Relaxed structures from a DFT study of F on O's site in amorphous In-Ga-Zn oxide (In:Ga:Zn = 1:1:4)

They can include metastable forms and reference structures, such as a clean host or a free molecule. Learned potentials proposed many of the starting structures, and made any amorphous part.

A periodic cell (FGa12In12O83Zn48, charge +1), relaxed in r2SCAN:
156
Lattice="12.4919 0 0 0 12.4919 0 0 0 12.4919" pbc="T T T"
Ga 2.547 2.094 0.14
Zn 0.587 7.022 0.091
O 2.926 4.632 0.192
Zn 5.409 10.849 0.233
O 1.982 0.338 0.276
O 9.612 5.965 0.311
O 5.698 0.289 0.444
Zn 3.842 6.404 0.4
In 7.429 6.386 0.362
O 5.383 7.51 0.372
O 6.398 4.579 0.498
O 11.309 0.875 0.785
O 8.554 2.161 0.827
O 9.642 9.063 0.924
O 8.449 11.816 1.048
Ga 7.495 3.462 1.426
Zn 11.612 9.655 1.36
Zn 2.748 11.309 1.359
Zn 0.427 0.27 1.56
O 3.407 2.42 1.814
O 0.844 10.822 1.81
In 9.683 0.78 2.022
Zn 4.94 1.057 2.005
Ga 3.106 4.241 1.976
Zn 10.213 5.326 2.045
O 0.242 6.711 2.012
Zn 5.536 8.339 2.123
O 5.665 10.28 2.105
O 7.329 7.414 2.165
O 3.804 5.965 2.381
Ga 8.899 8.36 2.464
Zn 7.414 11.144 2.511
O 8.371 4.505 2.628
F 6.115 2.682 2.659
O 3.559 12.379 2.802
O 0.743 1.48 3.129
O 9.779 6.921 3.12
O 10.742 11.849 3.119
O 1.774 4.398 3.237
In 1.916 6.652 3.195
O 11.602 9.184 3.275
O 2.176 8.729 3.45
Zn 0.144 3.301 3.497
O 11.038 4.318 3.521
O 8.395 9.775 3.546
Ga 0.814 9.925 3.457
Zn 11.587 7.243 3.588
O 6.519 -0.001 3.673
Zn 2.638 1.408 3.704
Zn 7.763 6.026 3.688
Zn 4.899 11.263 3.656
O 9.022 1.71 3.783
Zn 12.134 0.188 4.114
Zn 9.294 3.555 4.13
O 5.07 8.278 4.052
Zn 4.753 6.367 4.177
Zn 10.192 10.365 4.161
O 6.1 5.105 4.42
Ga 5.746 3.37 4.519
O 3.991 2.881 4.716
Zn 6.828 8.959 4.699
Ga 7.688 0.892 4.791
O 0.684 11.085 4.836
Zn 3.422 8.906 4.948
O 2.941 6.29 5.014
O 7.723 7.365 5.026
Zn 2.428 4.252 5.16
O 3.941 10.819 5.295
O 6.945 2.447 5.517
O 0.436 3.669 5.531
O 11.746 6.944 5.514
O 2.274 1.072 5.699
O 9.133 4.77 5.738
O 11.704 0.674 5.896
In 11.244 4.899 5.935
Zn 2.225 11.626 5.898
O 6.809 10.287 6.036
O 8.709 0.046 6.096
O 10.42 9.959 6.081
Zn 3.901 1.796 6.407
Zn 0.627 1.927 6.381
Ga 10.971 8.224 6.63
O 2.542 8.461 6.595
Ga 5.273 11.024 6.595
In 7.943 6.414 6.742
Zn 11.888 11.219 6.653
Zn 8.552 10.698 6.774
O 5.221 0.358 6.863
Ga 10.137 0.93 6.872
Ga 2.775 6.626 6.919
Zn 8.133 3.365 6.964
O 2.775 4.67 7.038
O 10.072 2.717 7.205
O 9.603 7.432 7.538
O 1.173 11.232 7.548
O 6.881 4.82 7.652
Zn 4.849 4.599 7.917
O 4.388 6.577 7.864
O 11.929 4.952 8.04
O 4.522 2.616 8.14
Zn 1.285 4.175 8.15
O 12.029 8.586 8.131
O 4.599 10.182 8.094
In 1.553 9.228 8.23
O 10.877 12.3 8.178
Ga 5.957 1.364 8.255
O 7.633 1.979 8.31
O 0.592 2.205 8.351
O 7.061 7.587 8.415
Zn 5.215 8.324 8.369
Zn 11.291 3.126 8.655
O 1.718 6.978 8.684
O 8.343 10.418 8.683
Zn 0.636 0.225 8.791
Zn 3.901 11.674 8.987
In 12.117 6.716 9.239
In 8.893 8.46 9.33
O 5.616 0.039 9.579
O 2.626 0.418 9.555
Zn 3.025 2.433 9.56
In 7.059 5.77 9.616
Zn 9.852 11.616 9.607
O 2.34 4.312 9.79
In 3.349 6.283 9.917
Zn 7.167 11.39 9.918
O 5.142 5.096 10.125
In 8.476 2.426 10.184
O 8.601 4.54 10.213
O 10.29 7.143 10.227
O 4.375 8.203 10.171
O 1.527 9.92 10.227
O 10.601 2.763 10.417
O 8.562 0.248 10.64
O 12.456 12.156 10.61
O 10.077 10.021 10.735
Zn 12.083 10.111 10.845
O 7.572 7.361 11.014
Zn 10.221 5.178 11.056
Zn 1.972 11.773 11.094
Zn 5.211 0.993 11.204
O 6.661 2.332 11.208
O 12.283 5.693 11.187
Zn 5.955 8.496 11.241
Zn 2.918 8.984 11.308
In 11.847 1.497 11.443
O 3.868 2.342 11.366
Zn 5.326 3.763 11.523
Zn 1.305 4.509 11.455
O 6.85 10.234 11.503
O 2.393 7.166 11.781
O 0.926 2.724 12.035
Zn 10.347 7.772 12.074
Zn 8.795 10.425 12.217
O 3.525 10.572 12.229
O 12.127 8.711 12.253
Zn 7.595 0.721 12.371

A periodic cell (FGa12In12O83Zn48, charge +1), relaxed in HSE06:
156
Lattice="12.4919 0 0 0 12.4919 0 0 0 12.4919" pbc="T T T"
Ga 2.526 2.127 0.109
Zn 0.595 7.038 0.09
O 2.871 4.648 0.192
Zn 5.405 10.856 0.24
O 1.988 0.366 0.282
O 9.591 5.985 0.311
O 5.697 0.296 0.421
Zn 3.821 6.419 0.401
In 7.414 6.383 0.365
O 5.38 7.506 0.382
O 6.416 4.572 0.496
O 11.307 0.895 0.798
O 8.552 2.15 0.85
O 9.635 9.065 0.932
O 8.454 11.815 1.063
Ga 7.495 3.451 1.432
Zn 11.607 9.66 1.368
Zn 2.732 11.321 1.358
Zn 0.433 0.298 1.564
O 3.369 2.454 1.785
O 0.841 10.839 1.823
Zn 4.853 1.105 1.903
In 9.686 0.775 2.029
Ga 3.065 4.265 1.966
Zn 10.187 5.322 2.043
O 0.273 6.729 2.023
Zn 5.544 8.354 2.127
O 5.667 10.292 2.108
O 7.329 7.403 2.159
O 3.779 5.975 2.37
Ga 8.897 8.342 2.458
Zn 7.429 11.129 2.529
F 6.107 2.643 2.642
O 8.37 4.487 2.633
O 3.567 12.408 2.791
O 9.776 6.915 3.121
O 10.736 11.85 3.128
O 0.732 1.482 3.15
In 1.927 6.672 3.207
O 1.769 4.415 3.251
O 11.609 9.182 3.274
Zn 0.146 3.314 3.507
O 11.039 4.322 3.511
O 2.169 8.74 3.461
Ga 0.81 9.933 3.458
Zn 11.582 7.239 3.576
O 8.402 9.742 3.552
Zn 2.626 1.403 3.723
Zn 7.733 6.007 3.676
Zn 4.92 11.322 3.654
O 6.58 12.435 3.741
O 9.048 1.701 3.793
Zn 12.123 0.184 4.131
Zn 9.317 3.552 4.132
O 5.074 8.27 4.052
Zn 4.75 6.362 4.17
Zn 10.195 10.352 4.158
O 6.068 5.066 4.36
Ga 5.742 3.336 4.499
O 3.99 2.864 4.715
Zn 6.839 8.936 4.714
Ga 7.724 0.889 4.809
O 0.683 11.082 4.838
Zn 3.43 8.917 4.946
O 2.942 6.3 5.014
O 7.676 7.311 5.039
Zn 2.43 4.261 5.16
O 3.951 10.828 5.284
O 6.95 2.441 5.505
O 0.425 3.679 5.544
O 11.742 6.944 5.509
O 2.271 1.067 5.713
O 9.164 4.761 5.758
O 11.705 0.669 5.915
In 11.257 4.915 5.942
Zn 2.222 11.621 5.899
O 8.72 0.046 6.127
O 10.431 9.953 6.082
O 6.81 10.25 6.064
Zn 3.906 1.784 6.405
Zn 0.624 1.93 6.382
Ga 10.979 8.224 6.625
O 2.556 8.462 6.604
Ga 5.278 11.012 6.586
Zn 11.892 11.219 6.666
In 7.971 6.401 6.75
Zn 8.551 10.695 6.784
O 5.208 0.341 6.881
Ga 10.149 0.918 6.898
Ga 2.784 6.63 6.919
Zn 8.136 3.356 6.969
O 2.775 4.682 7.031
O 10.062 2.694 7.23
O 9.6 7.451 7.524
O 6.893 4.827 7.649
O 1.18 11.219 7.554
Zn 4.858 4.601 7.922
O 4.388 6.574 7.869
O 11.925 4.96 8.045
O 4.525 2.614 8.136
Zn 1.286 4.188 8.142
O 12.042 8.563 8.12
O 4.604 10.179 8.083
In 1.549 9.219 8.223
O 10.884 12.281 8.194
Ga 5.952 1.359 8.251
O 7.616 1.983 8.317
O 0.607 2.211 8.349
O 7.078 7.571 8.425
Zn 5.226 8.319 8.368
Zn 11.299 3.12 8.654
O 1.721 6.977 8.681
O 8.345 10.404 8.696
Zn 0.654 0.221 8.804
Zn 3.92 11.684 8.97
In 12.125 6.715 9.238
In 8.891 8.455 9.313
O 5.623 0.043 9.578
O 2.637 0.414 9.562
Zn 3.026 2.44 9.555
In 7.067 5.762 9.612
Zn 9.843 11.606 9.614
O 2.347 4.331 9.78
In 3.352 6.291 9.904
Zn 7.164 11.382 9.932
O 5.152 5.109 10.12
In 8.477 2.417 10.17
O 8.609 4.532 10.188
O 10.291 7.163 10.209
O 4.386 8.195 10.168
O 1.53 9.917 10.208
O 10.585 2.697 10.394
O 8.55 0.238 10.642
O 12.468 12.16 10.627
O 10.08 10.018 10.746
Zn 12.092 10.116 10.848
O 7.568 7.333 11.019
Zn 10.187 5.231 11.052
Zn 1.98 11.785 11.104
Zn 5.22 1.017 11.188
O 6.681 2.338 11.208
O 12.271 5.717 11.178
Zn 5.963 8.476 11.248
Zn 2.925 8.995 11.284
In 11.828 1.483 11.449
O 3.872 2.362 11.361
Zn 1.283 4.516 11.426
Zn 5.354 3.768 11.505
O 6.841 10.223 11.51
O 2.398 7.175 11.763
O 0.909 2.719 11.978
Zn 10.339 7.803 12.057
Zn 8.785 10.425 12.225
O 3.515 10.58 12.231
O 12.125 8.721 12.262
Zn 7.606 0.721 12.38

A periodic cell (FGa12In12O83Zn48, charge -1), relaxed in r2SCAN:
156
Lattice="12.4919 0 0 0 12.4919 0 0 0 12.4919" pbc="T T T"
Zn 0.749 6.96 0.034
Ga 2.28 2.173 0.102
O 9.913 6.275 0.246
O 1.935 0.374 0.258
Zn 5.487 10.903 0.326
In 7.811 6.04 0.362
Zn 4.213 6.445 0.445
O 4.793 8.259 0.399
O 11.37 0.301 0.522
Zn 7.308 1.056 0.484
O 8.931 2.135 0.545
O 1.641 3.91 0.539
O 5.81 5.127 0.454
O 5.466 0.389 0.728
O 9.781 9.259 0.91
O 8.253 11.85 1.117
Zn 11.713 9.648 1.294
Zn 2.87 11.365 1.29
Zn 0.465 0.143 1.552
Zn 11.019 5.702 1.701
O 7.326 7.605 1.711
O 0.886 10.701 1.703
In 9.8 0.576 1.808
Zn 5.118 1.91 1.875
O 3.211 2.373 1.943
Ga 6.23 4.029 2.016
Ga 2.672 4.146 2.011
O 3.509 5.775 2.084
O 0.27 6.684 2.059
Zn 5.592 8.522 2.107
Zn 9.245 3.281 2.15
O 7.974 4.759 2.182
Ga 8.909 8.32 2.244
O 5.722 10.448 2.2
O 11.023 3.949 2.323
Zn 7.498 11.083 2.709
O 0.61 1.452 3.027
O 9.831 6.901 3.032
O 3.192 12.055 2.995
O 10.734 11.785 3.12
In 2.033 6.658 3.282
O 11.712 9.188 3.272
O 9.006 1.747 3.389
Zn 12.444 3.319 3.377
Ga 0.924 9.981 3.418
Zn 2.521 1.27 3.544
O 2.199 8.701 3.537
O 1.715 4.395 3.57
O 8.471 9.56 3.585
Zn 4.933 11.636 3.611
O 5.694 4.672 3.735
Zn 11.594 7.343 3.726
Zn 8.445 5.739 3.881
O 5.143 8.347 3.997
O 6.729 12.353 3.957
Zn 12.074 0.199 4.095
F 4.776 1.839 4.078
Zn 10.248 10.268 4.124
Zn 5.208 6.436 4.368
Ga 7.902 1.047 4.683
Zn 6.934 8.841 4.692
O 0.758 11.158 4.782
Ga 5.669 3.287 4.899
O 7.14 6.885 4.928
Zn 3.552 9.012 4.927
O 3.323 6.358 4.979
Zn 2.716 4.397 5.231
O 12.261 3.491 5.285
O 4.076 10.908 5.339
O 2.38 1.261 5.617
O 7.153 2.523 5.575
O 9.149 5.114 5.648
O 11.699 6.982 5.603
Zn 2.335 11.729 5.777
O 11.773 0.675 5.891
O 8.825 0.157 6.05
O 4.325 3.649 6.087
O 6.92 10.119 6.109
O 10.52 10.074 6.059
Zn 0.643 2.062 6.191
In 11.141 4.923 6.153
O 2.596 8.522 6.567
Ga 5.423 11.017 6.609
Zn 12.008 11.281 6.631
Zn 3.888 1.756 6.706
O 1.73 5.147 6.687
Ga 11.017 8.355 6.662
Zn 8.617 10.806 6.744
In 7.939 6.473 6.772
Ga 10.238 0.997 6.869
Ga 2.71 6.701 6.858
O 5.274 0.33 7.12
O 10.032 2.786 7.221
Zn 8.126 3.245 7.169
O 9.444 7.789 7.364
O 1.307 11.277 7.477
O 7.047 4.802 7.77
O 4.294 6.389 7.819
Zn 4.998 4.465 7.943
O 12.081 8.686 8.149
O 4.707 10.131 8.089
O 0.583 2.237 8.166
Zn 1.197 4.178 8.188
O 11.749 4.968 8.206
O 10.943 12.362 8.177
In 1.669 9.291 8.256
Zn 5.195 8.246 8.375
O 4.511 2.536 8.482
O 7.044 7.529 8.457
Ga 5.977 1.357 8.566
Zn 0.79 0.273 8.722
O 7.636 2.032 8.683
Zn 11.275 3.055 8.692
O 8.351 10.525 8.671
O 1.745 7.113 8.768
Zn 4.021 11.628 8.996
In 12.183 6.796 9.234
In 8.833 8.546 9.288
O 2.699 0.359 9.537
Zn 9.934 11.576 9.565
O 2.331 4.349 9.728
In 7.092 5.751 9.733
O 5.612 0.008 9.839
Zn 2.893 2.383 9.758
In 3.366 6.244 9.897
O 10.235 7.116 10.036
Zn 7.251 11.471 10.048
O 5.171 5.012 10.058
O 4.508 8.074 10.18
O 1.737 9.805 10.282
O 10.598 2.706 10.432
O 0.046 11.958 10.427
In 8.525 2.322 10.693
O 10.104 9.901 10.701
O 8.762 0.094 10.78
Zn 12.243 10.034 10.791
O 8.438 4.569 10.867
Zn 10.258 5.29 11.026
O 1.034 2.305 11.072
O 12.262 5.711 11.133
O 7.573 7.302 11.122
Zn 2.063 11.72 11.079
Zn 0.991 4.262 11.215
In 11.768 1.224 11.274
Zn 5.032 0.962 11.418
O 6.578 2.255 11.443
Zn 6.053 8.466 11.401
Zn 5.364 3.762 11.527
Zn 3.198 8.892 11.479
O 3.815 2.464 11.555
O 6.882 10.253 11.555
O 2.573 6.891 11.83
Zn 10.356 8.034 11.848
O 3.598 10.738 12.12
O 12.242 8.622 12.17
Zn 8.818 10.638 12.177

A periodic cell (FGa12In12O83Zn48, charge -1), relaxed in HSE06:
156
Lattice="12.4919 0 0 0 12.4919 0 0 0 12.4919" pbc="T T T"
Zn 0.747 6.973 0.026
Ga 2.292 2.175 0.103
O 9.879 6.263 0.243
O 1.923 0.383 0.26
Zn 5.478 10.907 0.321
Zn 7.357 1.033 0.414
In 7.784 6.088 0.45
Zn 4.205 6.446 0.449
O 4.792 8.251 0.414
O 11.375 0.305 0.519
O 8.958 2.129 0.536
O 1.633 3.898 0.548
O 5.819 5.125 0.473
O 5.508 0.392 0.694
O 9.774 9.25 0.911
O 8.276 11.84 1.119
Zn 11.71 9.65 1.299
Zn 2.847 11.364 1.29
Zn 0.459 0.146 1.562
Zn 11.007 5.706 1.695
O 0.887 10.702 1.717
In 9.806 0.576 1.797
O 7.324 7.633 1.776
Zn 5.12 1.881 1.87
O 3.216 2.378 1.938
Ga 6.235 4.02 2.026
Ga 2.663 4.14 2.014
Zn 9.246 3.276 2.133
O 3.487 5.769 2.075
O 0.271 6.681 2.069
Zn 5.576 8.543 2.122
O 7.973 4.763 2.202
O 5.716 10.461 2.199
O 11.015 3.965 2.34
Ga 8.916 8.346 2.271
Zn 7.487 11.103 2.704
O 0.602 1.455 3.037
O 9.828 6.913 3.03
O 3.207 12.074 2.98
O 10.747 11.799 3.109
In 2.038 6.651 3.278
O 11.704 9.191 3.269
O 9.01 1.738 3.372
Zn 12.438 3.326 3.388
Ga 0.912 9.976 3.424
Zn 2.513 1.27 3.541
O 2.173 8.685 3.55
O 1.722 4.401 3.574
O 8.474 9.585 3.595
Zn 4.929 11.629 3.623
O 5.689 4.679 3.735
Zn 11.596 7.345 3.716
Zn 8.455 5.753 3.903
O 6.722 12.372 3.949
O 5.144 8.349 4.012
Zn 12.075 0.2 4.11
F 4.769 1.852 4.089
Zn 10.256 10.291 4.126
Zn 5.216 6.442 4.387
Ga 7.902 1.058 4.665
Zn 6.94 8.841 4.701
O 0.754 11.153 4.78
Ga 5.67 3.294 4.893
Zn 3.536 8.998 4.931
O 3.319 6.375 4.98
O 7.144 6.89 4.965
Zn 2.726 4.419 5.237
O 12.265 3.511 5.297
O 4.061 10.897 5.341
O 2.372 1.261 5.62
O 7.158 2.534 5.552
O 11.698 6.977 5.593
O 9.165 5.13 5.667
Zn 2.32 11.731 5.78
O 11.765 0.675 5.902
O 8.824 0.164 6.026
O 4.336 3.654 6.086
O 6.911 10.133 6.105
O 10.526 10.065 6.057
Zn 0.631 2.062 6.193
In 11.146 4.932 6.158
Ga 11.023 8.349 6.646
O 2.585 8.521 6.583
Ga 5.406 11.005 6.607
Zn 3.889 1.764 6.693
O 1.749 5.154 6.701
Zn 8.605 10.826 6.737
Zn 11.989 11.29 6.658
In 7.947 6.465 6.793
Ga 10.224 0.996 6.866
Ga 2.714 6.707 6.868
O 5.246 0.314 7.126
O 10.026 2.778 7.22
Zn 8.119 3.244 7.163
O 9.45 7.784 7.345
O 1.297 11.265 7.483
O 7.043 4.81 7.765
O 4.296 6.4 7.826
Zn 5.006 4.47 7.949
O 12.078 8.658 8.139
O 4.718 10.12 8.091
O 0.6 2.239 8.165
Zn 1.198 4.186 8.194
O 11.751 4.969 8.205
O 10.899 12.343 8.163
In 1.648 9.28 8.256
Zn 5.219 8.238 8.397
O 4.509 2.534 8.478
O 7.085 7.522 8.499
Ga 5.964 1.349 8.553
O 7.625 2.003 8.647
Zn 0.825 0.274 8.729
Zn 11.281 3.041 8.68
O 8.343 10.518 8.662
O 1.739 7.111 8.781
Zn 4.038 11.629 8.992
In 12.185 6.786 9.232
In 8.877 8.564 9.243
O 2.712 0.351 9.547
Zn 9.899 11.596 9.573
O 2.332 4.364 9.734
In 7.108 5.731 9.745
O 5.614 0.013 9.833
Zn 2.899 2.39 9.769
In 3.368 6.248 9.892
O 10.241 7.148 10.03
Zn 7.227 11.441 10.045
O 5.178 5.022 10.058
O 4.511 8.063 10.189
O 1.73 9.797 10.268
O 10.61 2.591 10.389
O 0.052 11.96 10.419
In 8.536 2.312 10.631
O 8.512 4.51 10.694
O 10.097 9.905 10.689
O 8.706 0.087 10.784
Zn 12.237 10.035 10.781
Zn 10.233 5.327 11.009
O 1.052 2.313 11.073
O 12.252 5.716 11.127
Zn 2.066 11.716 11.08
Zn 1.004 4.275 11.227
O 7.536 7.221 11.184
In 11.812 1.215 11.289
Zn 5.058 0.995 11.404
O 6.606 2.278 11.417
Zn 6.054 8.438 11.414
Zn 5.383 3.774 11.53
Zn 3.199 8.889 11.47
O 3.825 2.476 11.562
O 6.873 10.229 11.556
O 2.572 6.885 11.822
Zn 10.348 8.036 11.853
O 3.586 10.729 12.127
O 12.232 8.631 12.175
Zn 8.803 10.62 12.176

A periodic cell (Ga12In12O84Zn48), relaxed in r2SCAN:
156
Lattice="12.4919 0 0 0 12.4919 0 0 0 12.4919" pbc="T T T"
Ga 2.262 2.189 0.05
Zn 0.68 6.941 0.032
Zn 5.425 10.821 0.247
O 1.946 0.382 0.253
In 7.841 5.993 0.346
O 9.943 6.224 0.26
Zn 4.131 6.458 0.437
O 4.772 8.237 0.382
O 5.518 0.279 0.511
Zn 7.289 1.088 0.514
O 1.581 3.931 0.463
O 5.742 5.066 0.485
O 11.395 0.389 0.553
O 8.908 2.127 0.636
O 9.734 9.214 0.902
O 8.247 11.823 1.09
Zn 11.666 9.689 1.316
Zn 2.815 11.374 1.316
Zn 0.488 0.212 1.566
O 7.291 7.532 1.725
In 9.788 0.535 1.814
Zn 10.969 5.634 1.752
O 0.921 10.748 1.777
Zn 4.7 1.231 1.942
O 3.17 2.431 1.859
Ga 2.592 4.161 1.94
O 0.216 6.654 2.03
Ga 6.175 4.301 2.105
O 3.502 5.75 2.079
Zn 5.575 8.464 2.093
O 7.979 4.762 2.177
Ga 8.861 8.294 2.247
O 5.675 10.4 2.15
Zn 9.172 3.21 2.278
O 6.036 2.508 2.582
O 10.896 3.988 2.612
Zn 7.438 11.096 2.656
O 3.49 12.394 2.841
O 10.786 11.691 3.038
O 0.646 1.443 3.106
O 9.769 6.893 3.063
In 1.983 6.628 3.248
O 11.667 9.127 3.256
Ga 0.861 9.905 3.434
O 9.055 1.639 3.485
Zn 12.418 3.28 3.452
O 1.604 4.44 3.474
O 2.174 8.662 3.507
O 8.422 9.579 3.549
Zn 2.534 1.394 3.734
Zn 11.554 7.278 3.714
Zn 4.911 11.388 3.668
O 5.759 4.782 3.848
Zn 8.385 5.747 3.908
O 5.105 8.358 3.991
O 6.637 12.32 3.954
Zn 12.079 0.127 4.08
Zn 10.211 10.242 4.109
Ga 5.71 3.01 4.392
Zn 5.181 6.479 4.463
Ga 7.854 0.965 4.699
Zn 6.916 8.861 4.664
O 3.961 2.718 4.831
O 0.719 11.077 4.795
Zn 3.487 8.906 4.942
O 3.267 6.277 4.955
O 7.131 6.94 4.956
Zn 2.715 4.255 5.061
O 3.986 10.821 5.317
O 12.42 3.543 5.387
O 6.994 2.425 5.538
O 11.636 6.869 5.584
O 2.202 1.034 5.74
O 9.001 5.013 5.685
O 11.661 0.615 5.853
Zn 2.249 11.581 5.886
O 10.466 10.005 6.041
O 8.737 0.107 6.104
In 11.003 4.79 6.108
O 6.864 10.081 6.12
Zn 0.55 1.955 6.248
Zn 3.831 1.686 6.53
Ga 10.981 8.274 6.624
O 2.557 8.394 6.555
Ga 5.358 10.963 6.589
Zn 11.918 11.236 6.645
In 7.865 6.492 6.802
Zn 8.571 10.748 6.753
Ga 10.161 0.969 6.872
O 2.4 4.727 6.856
Ga 2.783 6.565 6.853
O 5.21 0.282 7.017
Zn 8.06 3.305 7.026
O 9.998 2.783 7.164
O 9.428 7.725 7.38
O 1.196 11.162 7.523
O 7.002 4.824 7.8
O 4.392 6.422 7.806
Zn 1.18 4.103 8.125
Zn 4.979 4.522 8.086
O 11.801 4.911 8.115
O 12.048 8.594 8.111
O 4.622 10.111 8.071
O 0.508 2.17 8.21
O 4.508 2.618 8.158
In 1.633 9.18 8.24
O 10.907 12.362 8.187
Ga 5.965 1.385 8.355
Zn 5.183 8.254 8.391
O 7.04 7.56 8.514
O 7.592 2.103 8.598
Zn 0.725 0.208 8.727
Zn 11.23 3.027 8.674
O 1.715 6.965 8.665
O 8.337 10.517 8.674
Zn 4.005 11.649 8.958
In 12.124 6.73 9.183
In 8.844 8.551 9.293
O 2.668 0.353 9.5
Zn 9.901 11.571 9.578
O 5.621 0.082 9.695
Zn 2.803 2.355 9.685
O 2.314 4.311 9.713
In 7.09 5.763 9.755
In 3.308 6.225 9.9
Zn 7.225 11.506 10.026
O 5.145 5.04 10.101
O 10.201 7.091 10.053
O 4.438 8.059 10.173
O 1.679 9.746 10.249
O 10.546 2.743 10.427
O 0.022 11.942 10.46
In 8.462 2.334 10.633
O 8.724 0.154 10.728
O 10.078 9.898 10.707
Zn 12.217 10.017 10.801
O 8.406 4.574 10.908
O 0.995 2.279 11.043
Zn 10.254 5.239 11.038
Zn 0.946 4.24 11.146
O 12.238 5.703 11.088
Zn 2.038 11.71 11.072
O 7.537 7.274 11.173
Zn 5.07 1.007 11.289
In 11.714 1.23 11.253
Zn 6.007 8.429 11.366
O 6.572 2.318 11.496
O 3.782 2.444 11.454
Zn 5.289 3.753 11.529
Zn 3.119 8.872 11.464
O 6.851 10.222 11.481
O 2.508 6.885 11.817
Zn 10.361 7.998 11.866
O 3.508 10.689 12.137
O 12.219 8.65 12.218
Zn 8.751 10.555 12.183
